Relaxed structures: Fd-3m TiW(100) [bcc (100)] on Fm-3m HfN(100)

1 cell of TiW(100) on 2 of HfN(100), with [01-1] along [001]; the film is strained by +0.7% and +0.7% in the plane and −0.9% along its normal. The learned potential PET-MAD placed the film on the substrate, for up to three pairs of terminations. DFT then relaxed up to 6 Å on each side of the interface, with the rest of the substrate held and the rest of the film rigid, and the same atoms of each slab alone.

The strained slab of Fd-3m TiW(100) [bcc (100)] alone (8 Ti and 8 W atoms), relaxed in r2SCAN+rVV10:
16
Lattice="3.192 3.192 0 -3.192 3.192 0 0 0 25.6" pbc="T T F"
Ti -1.586 4.793 7.346
W -1.585 1.601 7.601
Ti -3.181 3.197 8.831
W 0.011 3.197 8.898
Ti -1.585 1.601 10.426
W -1.585 4.793 10.442
Ti 0.011 3.198 12.043
W -3.181 3.197 12.051
W -1.585 1.601 13.578
Ti -1.586 4.793 13.578
W 0.011 3.196 15.136
Ti -3.183 3.198 15.172
W -1.585 4.792 16.736
Ti -1.586 1.599 16.756
W -3.178 3.2 18.071
Ti 0.007 3.195 18.312
